Relaxed surfaces of Au8TaTi7 (P4mm)

Miller indices refer to the conventional cell with roughly a = 6.7 Å, c = 6.1 Å. A slab's termination, or an adsorbate's site, needn't be the most stable one. Unless it was free, the lattice is the bulk crystal's, which may come from another functional.

A (001) slab (16 Au, 2 Ta and 14 Ti atoms), relaxed in RPBE with the first 16 atoms held:
32
Lattice="6.7538 0 0 0 6.7538 0 0 0 25.5855" pbc="T T F"
Au 1.713 1.713 6.155
Au 5.041 1.713 6.155
Au 1.713 5.041 6.155
Au 5.041 5.041 6.155
Ta 0 0 7.61
Ti 3.377 0 7.597
Ti 0 3.377 7.597
Ti 3.377 3.377 7.617
Ti 1.686 1.686 9.276
Ti 5.068 1.686 9.276
Ti 1.686 5.068 9.276
Ti 5.068 5.068 9.276
Au 0 0 10.698
Au 3.377 0 10.658
Au 0 3.377 10.658
Au 3.377 3.377 10.653
Au 1.712 1.712 12.382
Au 5.042 1.712 12.382
Au 1.712 5.042 12.382
Au 5.042 5.042 12.382
Ta 0 0 13.786
Ti 3.377 0 13.802
Ti 0 3.377 13.802
Ti 3.377 3.377 13.836
Ti 1.656 1.656 15.465
Ti 5.098 1.656 15.465
Ti 1.656 5.098 15.465
Ti 5.098 5.098 15.465
Au 3.377 3.377 16.845
Au 3.377 0 16.89
Au 0 3.377 16.89
Au 0 0 16.977

A (001) slab with H added as an adsorbate (16 Au, 1 H, 2 Ta and 14 Ti atoms), relaxed in RPBE with the first 16 atoms held:
33
Lattice="6.7538 0 0 0 6.7538 0 0 0 25.5855" pbc="T T F"
Au 0 0 6.132
Au 3.377 0 6.195
Au 0 3.377 6.195
Au 3.377 3.377 6.225
Ti 1.667 1.667 7.623
Ti 5.086 1.667 7.623
Ti 1.667 5.086 7.623
Ti 5.086 5.086 7.623
Ta 0 0 9.281
Ti 3.377 0 9.29
Ti 0 3.377 9.29
Ti 3.377 3.377 9.283
Au 1.704 1.704 10.698
Au 5.049 1.704 10.698
Au 1.704 5.049 10.698
Au 5.049 5.049 10.698
Au 0 0.008 12.383
Au 3.377 0.019 12.41
Au 0 3.366 12.408
Au 3.377 3.355 12.43
Ti 1.668 1.675 13.838
Ti 5.086 1.675 13.838
Ti 1.685 5.076 13.778
Ti 5.069 5.076 13.778
Ti 3.377 3.402 15.444
Ti 0 3.455 15.459
Ti 3.377 6.713 15.461
Ta 0 6.71 15.553
Au 1.764 1.761 16.877
Au 4.991 1.761 16.877
Au 1.766 4.976 16.97
Au 4.988 4.975 16.97
H 6.752 0.622 17.391

A (001) slab with H added as an adsorbate (16 Au, 1 H, 2 Ta and 14 Ti atoms), relaxed in RPBE with the first 16 atoms held:
33
Lattice="6.7538 0 0 0 6.7538 0 0 0 25.5855" pbc="T T F"
Au 0 0 6.132
Au 3.377 0 6.195
Au 0 3.377 6.195
Au 3.377 3.377 6.225
Ti 1.667 1.667 7.623
Ti 5.086 1.667 7.623
Ti 1.667 5.086 7.623
Ti 5.086 5.086 7.623
Ta 0 0 9.281
Ti 3.377 0 9.29
Ti 0 3.377 9.29
Ti 3.377 3.377 9.283
Au 1.704 1.704 10.698
Au 5.049 1.704 10.698
Au 1.704 5.049 10.698
Au 5.049 5.049 10.698
Au 0 0 12.384
Au 3.377 0 12.406
Au 0 3.377 12.406
Au 3.377 3.377 12.431
Ti 1.675 1.675 13.809
Ti 5.079 1.675 13.809
Ti 1.675 5.079 13.809
Ti 5.079 5.079 13.809
Ti 3.377 3.377 15.448
Ti 3.377 0 15.462
Ti 0 3.377 15.462
Ta 0 0 15.565
Au 1.772 1.772 16.928
Au 4.982 1.772 16.928
Au 1.772 4.982 16.928
Au 4.982 4.982 16.928
H 0 0 17.465

A (001) slab with OH added as an adsorbate (16 Au, 1 H, 1 O, 2 Ta and 14 Ti atoms), relaxed in RPBE with the first 16 atoms held:
34
Lattice="6.7538 0 0 0 6.7538 0 0 0 25.5855" pbc="T T F"
Au 1.713 1.713 6.155
Au 5.041 1.713 6.155
Au 1.713 5.041 6.155
Au 5.041 5.041 6.155
Ta 0 0 7.61
Ti 3.377 0 7.597
Ti 0 3.377 7.597
Ti 3.377 3.377 7.617
Ti 1.686 1.686 9.276
Ti 5.068 1.686 9.276
Ti 1.686 5.068 9.276
Ti 5.068 5.068 9.276
Au 0 0 10.698
Au 3.377 0 10.658
Au 0 3.377 10.658
Au 3.377 3.377 10.653
Au 1.709 1.706 12.365
Au 5.044 1.702 12.368
Au 1.707 5.049 12.369
Au 5.047 5.055 12.394
Ta 0.033 0.034 13.804
Ti 3.34 0.033 13.806
Ti 0.03 3.343 13.786
Ti 3.343 3.343 13.808
Ti 5.074 5.073 15.336
Ti 5.077 1.677 15.409
Ti 1.665 5.056 15.412
Ti 1.669 1.702 15.708
Au 3.535 3.536 16.844
Au 3.542 6.586 16.842
Au 6.579 3.535 16.866
Au 6.565 6.573 16.901
O 1.684 1.456 17.67
H 1.705 1.993 18.479

A (001) slab with OH added as an adsorbate (16 Au, 1 H, 1 O, 2 Ta and 14 Ti atoms), relaxed in RPBE with the first 16 atoms held:
34
Lattice="6.7538 0 0 0 6.7538 0 0 0 25.5855" pbc="T T F"
Au 0 0 6.132
Au 3.377 0 6.195
Au 0 3.377 6.195
Au 3.377 3.377 6.225
Ti 1.667 1.667 7.623
Ti 5.086 1.667 7.623
Ti 1.667 5.086 7.623
Ti 5.086 5.086 7.623
Ta 0 0 9.281
Ti 3.377 0 9.29
Ti 0 3.377 9.29
Ti 3.377 3.377 9.283
Au 1.704 1.704 10.698
Au 5.049 1.704 10.698
Au 1.704 5.049 10.698
Au 5.049 5.049 10.698
Au 0 0.004 12.376
Au 3.377 0.009 12.409
Au 0 3.371 12.411
Au 3.377 3.367 12.428
Ti 1.65 1.652 13.828
Ti 5.104 1.652 13.828
Ti 1.657 5.1 13.801
Ti 5.097 5.1 13.801
Ti 3.377 3.379 15.336
Ti 0 3.41 15.437
Ti 3.377 6.737 15.428
Ta 0 6.726 15.688
Au 1.878 1.864 16.871
Au 4.876 1.864 16.871
Au 1.87 4.886 16.898
Au 4.884 4.886 16.898
O 0 0.25 17.732
H 0 6.344 18.446

A (001) slab with OH added as an adsorbate (16 Au, 1 H, 1 O, 2 Ta and 14 Ti atoms), relaxed in RPBE with the first 16 atoms held:
34
Lattice="6.7538 0 0 0 6.7538 0 0 0 25.5855" pbc="T T F"
Au 0 0 6.132
Au 3.377 0 6.195
Au 0 3.377 6.195
Au 3.377 3.377 6.225
Ti 1.667 1.667 7.623
Ti 5.086 1.667 7.623
Ti 1.667 5.086 7.623
Ti 5.086 5.086 7.623
Ta 0 0 9.281
Ti 3.377 0 9.29
Ti 0 3.377 9.29
Ti 3.377 3.377 9.283
Au 1.704 1.704 10.698
Au 5.049 1.704 10.698
Au 1.704 5.049 10.698
Au 5.049 5.049 10.698
Au 0 0.007 12.366
Au 3.377 0.006 12.406
Au 0 3.37 12.435
Au 3.377 3.372 12.417
Ti 1.721 1.651 13.829
Ti 5.033 1.651 13.829
Ti 1.719 5.104 13.805
Ti 5.035 5.104 13.805
Ti 0 3.387 15.364
Ti 3.377 3.403 15.438
Ta 0 6.739 15.421
Ti 3.377 6.722 15.759
Au 1.523 1.879 16.89
Au 5.231 1.879 16.89
Au 1.538 4.877 16.916
Au 5.216 4.877 16.916
O 3.377 0.241 17.71
H 3.377 6.469 18.526
